Relaxed surfaces of BaV8O21 (P-1)

Miller indices refer to the conventional cell with roughly a = 7.2 Å, b = 7.9 Å, c = 15.2 Å, alpha = 89.8°, beta = 90.0°, gamma = 76.7°. A slab's termination, or an adsorbate's site, needn't be the most stable one. Unless it was free, the lattice is the bulk crystal's, which may come from another functional.

A (011) slab (4 Ba, 84 O and 32 V atoms), relaxed in r2SCAN:
120
Lattice="7.1081 0 0 1.7227 16.5546 0 0 0 28.4182" pbc="T T F"
O 7.147 14.231 7.813
O 3.539 14.236 7.903
O 1.72 16.15 7.936
O 5.277 16.13 7.868
O 1.738 12.342 8.196
O 5.296 12.357 8.169
O 1.732 1.685 8.341
O 5.332 1.683 8.351
V 1.918 14.271 8.395
V 5.52 14.295 8.359
V 3.527 1.071 8.695
V 7.083 1.088 8.718
O 3.532 3.111 8.704
O 7.086 3.233 8.732
O 1.91 5.134 8.669
O 5.154 5.136 8.684
O 1.921 9.784 9.015
O 5.104 9.832 9.044
V 1.766 3.588 9.1
V 5.296 3.587 9.112
Ba 3.559 7.589 9.255
V 1.76 11.309 9.534
V 5.269 11.367 9.535
O 5.581 14.363 9.937
O 1.895 14.377 10
O 7.079 11.554 10.069
O 3.508 11.772 10.093
O 3.527 0.724 10.232
O 7.09 0.741 10.285
O 1.779 3.466 10.826
O 5.28 3.461 10.832
O 3.519 5.994 11.388
O 7.099 5.994 11.375
O 3.455 8.85 11.619
O 6.8 8.877 11.648
O 1.755 11.395 11.557
O 5.291 11.585 11.552
V 7.096 11.81 12.031
V 3.511 11.866 12.045
Ba 1.717 15.572 12.443
O 1.759 1.358 12.541
O 5.34 1.356 12.546
O 7.215 13.336 12.49
V 5.309 2.948 12.577
V 1.762 2.952 12.558
O 3.401 13.375 12.553
O 3.53 3.47 12.746
O 7.086 3.479 12.711
V 3.536 5.552 12.921
V 7.087 5.553 12.882
O 5.302 5.094 13.228
V 3.348 9.008 13.215
V 6.874 8.985 13.22
O 1.756 5.088 13.251
O 3.562 10.85 13.486
O 7.024 10.855 13.496
O 1.697 8.981 13.593
O 3.528 7.095 13.782
O 7.07 7.094 13.786
O 5.237 8.999 13.788
O 7.148 0.971 14.63
O 1.749 2.874 14.636
O 5.315 2.876 14.633
O 3.58 0.989 14.826
O 3.438 15.674 14.932
O 7.084 15.67 14.922
V 1.928 0.961 15.203
V 5.511 0.985 15.198
O 3.521 4.882 15.167
O 7.082 4.876 15.19
V 1.741 4.417 15.497
V 5.298 4.417 15.536
O 1.747 6.5 15.672
O 5.299 6.49 15.707
V 7.076 7.022 15.842
V 3.514 7.018 15.86
O 3.518 8.611 15.877
O 7.045 8.614 15.873
O 3.598 13.149 15.865
O 6.892 13.189 15.928
Ba 5.283 10.952 15.975
V 3.489 14.658 16.373
V 7.011 14.714 16.387
O 1.822 1.12 16.8
O 5.585 1.092 16.77
O 1.709 14.939 16.867
O 5.245 15.129 16.861
O 1.757 3.976 17.03
O 5.286 3.976 17.043
O 3.498 6.504 17.592
O 7.105 6.508 17.587
O 5.295 9.228 18.134
O 1.75 9.246 18.186
O 3.492 14.752 18.326
O 7.029 14.971 18.349
O 5.104 12.148 18.418
O 1.419 12.161 18.481
V 1.73 15.157 18.884
V 5.239 15.215 18.884
Ba 1.718 2.381 19.164
V 3.511 6.382 19.318
V 7.088 6.383 19.306
O 0.173 0.137 19.374
O 3.355 0.186 19.403
O 3.367 4.836 19.75
O 7.231 4.834 19.734
O 5.299 6.737 19.687
O 1.745 6.858 19.714
V 1.75 8.899 19.723
V 5.301 8.882 19.701
V 5.082 12.253 20.024
O 3.545 8.285 20.077
O 7.053 8.287 20.067
V 1.48 12.229 20.059
O 1.704 14.168 20.25
O 5.262 14.183 20.222
O 5.279 10.375 20.482
O 3.461 12.289 20.515
O 1.722 10.394 20.551
O 6.961 12.293 20.606
